Relaxed surfaces of CuNiGe (P63/mmc)

Miller indices refer to the conventional cell with roughly a = 4.0 Å, c = 5.2 Å. A slab's termination, or an adsorbate's site, needn't be the most stable one. Unless it was free, the lattice is the bulk crystal's, which may come from another functional.

A (0001) slab (12 Cu, 12 Ge and 12 Ni atoms), relaxed in r2SCAN:
36
Lattice="4.0797 0 0 0 7.0662 0 0 0 29.2911" pbc="T T F"
Cu 0 0.006 7.373
Ge 2.04 1.283 7.759
Ge 0 4.702 8.18
Ni 0 2.308 8.48
Ni 2.04 6 8.486
Cu 2.04 3.656 9.442
Cu 0 6.926 9.762
Ni 2.04 1.242 10.154
Ge 0 2.259 10.819
Ni 0 4.643 10.941
Ge 2.04 5.932 10.878
Cu 2.04 3.406 12.033
Cu 0 7.039 12.216
Ni 0 2.327 13.256
Ge 0 4.68 13.359
Ni 2.04 5.866 13.432
Ge 2.04 1.155 13.466
Cu 2.04 3.52 14.573
Cu 0 0.013 14.718
Ge 0 2.378 15.825
Ni 0 4.733 15.86
Ge 2.04 5.919 15.932
Ni 2.04 1.206 16.035
Cu 2.04 3.56 17.076
Cu 0 0.127 17.259
Ge 0 4.667 18.413
Ni 2.04 5.956 18.35
Ge 2.04 1.274 18.472
Ni 0 2.291 19.137
Cu 2.04 3.674 19.529
Cu 0 6.944 19.849
Ni 2.04 1.225 20.811
Ni 0 4.599 20.805
Ge 2.04 5.898 21.111
Ge 0 2.25 21.532
Cu 2.04 3.527 21.918

A (0001) slab (6 Cu, 6 Ge and 6 Ni atoms), relaxed in r2SCAN with the first 6 atoms held:
18
Lattice="4.0797 0 0 -2.0398 3.5331 0 0 0 28.0286" pbc="T T F"
Ni 2.04 1.178 12.12
Ge 0 2.355 12.12
Cu 0 0 13.383
Ge 2.04 1.178 14.646
Ni 0 2.355 14.646
Cu 0 0 15.908
Ge 0 2.355 6.947
Ni 2.04 1.178 7.328
Cu 0 0 8.269
Ge 2.04 1.178 9.627
Ni 0 2.355 9.568
Cu 0 0 10.865
Ni 2.04 1.178 17.201
Ge 0 2.355 17.254
Cu 0 0 18.34
Ni 0 2.355 19.686
Ge 2.04 1.178 20.096
Cu 0 0 20.712

A (10-12) slab (10 Cu, 10 Ge and 10 Ni atoms), relaxed in r2SCAN:
30
Lattice="4.0797 0 0 0 8.6855 0 0 0 23.0424" pbc="T T F"
Ge 0 4.055 7.034
Cu 2.04 5.761 7.45
Ge 0 7.378 7.365
Ni 2.04 8.39 7.361
Cu 0 1.375 7.542
Ni 2.04 3.246 7.836
Ge 2.04 1.258 9.058
Ni 0 5.655 9.091
Cu 0 2.971 9.483
Cu 2.04 7.236 9.546
Ge 2.04 4.636 9.791
Ni 0 0.29 9.902
Ni 2.04 2.702 11.145
Ge 0 7.024 11.167
Cu 2.04 0.062 11.521
Cu 0 4.405 11.521
Ge 0 1.786 11.876
Ni 2.04 6.108 11.897
Ni 0 8.52 13.141
Ge 2.04 4.174 13.251
Cu 2.04 1.574 13.497
Cu 0 5.839 13.559
Ni 0 3.154 13.952
Ge 2.04 7.552 13.985
Ni 2.04 5.564 15.206
Cu 0 7.435 15.5
Cu 2.04 3.049 15.593
Ni 2.04 0.42 15.681
Ge 0 1.432 15.677
Ge 0 4.755 16.008

A (11-20) slab (12 Cu, 12 Ge and 12 Ni atoms), relaxed in r2SCAN:
36
Lattice="5.0504 0 0 0 7.0662 0 0 0 24.3392" pbc="T T F"
Ge 1.263 2.14 6.925
Ge 3.788 4.927 6.925
Ni 3.788 2.595 7.063
Ni 1.263 4.472 7.063
Cu 0 0 7.207
Cu 2.525 0 7.207
Ge 3.788 1.241 8.985
Ge 1.263 5.826 8.985
Cu 0 3.533 9.13
Cu 2.525 3.533 9.13
Ni 1.263 1.145 9.237
Ni 3.788 5.922 9.237
Ni 3.788 2.242 11.118
Ni 1.263 4.824 11.118
Cu 0 0 11.207
Cu 2.525 0 11.207
Ge 1.263 2.442 11.155
Ge 3.788 4.624 11.155
Cu 0 3.533 13.132
Cu 2.525 3.533 13.132
Ge 3.788 1.091 13.184
Ni 1.263 1.291 13.222
Ni 3.788 5.775 13.222
Ge 1.263 5.975 13.184
Ni 3.788 2.389 15.102
Ni 1.263 4.678 15.102
Cu 0 0 15.209
Cu 2.525 0 15.209
Ge 1.263 2.293 15.355
Ge 3.788 4.774 15.355
Cu 0 3.533 17.132
Cu 2.525 3.533 17.132
Ni 1.263 0.939 17.276
Ni 3.788 6.128 17.276
Ge 3.788 1.394 17.414
Ge 1.263 5.673 17.414

A (10-13) slab (28 Cu, 28 Ge and 28 Ni atoms), relaxed in r2SCAN with the first 30 atoms held:
84
Lattice="8.1594 0 0 2.0398 11.7411 0 0 0 24.7783" pbc="T T F"
Ni 4.08 8.054 10.743
Ni 8.159 8.054 10.743
Cu 4.08 10.724 10.869
Cu 8.159 10.724 10.869
Ni 2.04 1.652 10.996
Ni 6.12 1.652 10.996
Ge 4.08 0.589 11.503
Ge 8.159 0.589 11.503
Cu 4.08 3.259 11.629
Cu 8.159 3.259 11.629
Ge 4.08 5.928 11.756
Ge 8.159 5.928 11.756
Ni 2.04 4.865 12.263
Ni 6.12 4.865 12.263
Cu 2.04 7.534 12.389
Cu 6.12 7.534 12.389
Ni 2.04 10.204 12.516
Ni 6.12 10.204 12.516
Ge 4.08 9.141 13.022
Ge 8.159 9.141 13.022
Cu 2.04 0.069 13.149
Cu 6.12 0.069 13.149
Ge 2.04 2.739 13.276
Ge 6.12 2.739 13.276
Ni 4.08 1.675 13.782
Ni 8.159 1.675 13.782
Cu 4.08 4.345 13.909
Cu 8.159 4.345 13.909
Ni 4.08 7.014 14.036
Ni 8.159 7.014 14.036
Ge 8.159 3.747 7.187
Cu 8.158 1.224 7.348
Ge 4.08 3.703 7.302
Ni 2.013 2.732 7.917
Ni 6.147 2.732 7.92
Cu 2.045 5.285 7.884
Cu 6.114 5.284 7.882
Ge 4.081 6.858 8.048
Ge 8.158 6.894 8.117
Ni 2.052 7.898 8.24
Ni 6.108 7.907 8.216
Ge 2.084 0.395 8.384
Ge 6.075 0.397 8.394
Cu 4.084 9.556 8.634
Cu 8.154 9.558 8.634
Cu 4.078 2.071 9.322
Ni 2.041 11.31 9.293
Ni 6.117 11.26 9.291
Cu 8.162 2.198 9.495
Ni 4.081 4.924 9.54
Ni 8.159 4.857 9.462
Ge 2.058 3.771 10.008
Ge 6.102 3.771 10.01
Cu 2.016 6.386 10.188
Cu 6.144 6.392 10.182
Ge 2.04 9.149 10.171
Ge 6.119 9.113 10.179
Ge 2.039 5.92 14.607
Ge 6.12 5.956 14.599
Cu 2.064 8.682 14.591
Cu 6.095 8.677 14.596
Ge 2.021 11.298 14.77
Ge 6.137 11.297 14.769
Ni 8.159 10.145 15.238
Cu 2.037 1.13 15.284
Ni 4.08 10.212 15.316
Cu 6.121 1.257 15.457
Ni 2.038 3.759 15.486
Ni 6.122 3.809 15.487
Cu 4.085 5.51 16.144
Cu 8.155 5.513 16.144
Ge 4.124 2.931 16.384
Ge 8.115 2.933 16.394
Ni 2.028 7.171 16.539
Ni 6.131 7.162 16.563
Ge 4.081 8.175 16.662
Ge 8.159 8.21 16.73
Ni 4.053 0.596 16.858
Ni 8.186 0.596 16.861
Cu 2.034 9.784 16.894
Cu 6.125 9.785 16.896
Cu 2.041 2.104 17.43
Ge 8.159 11.366 17.476
Ge 4.08 11.322 17.592
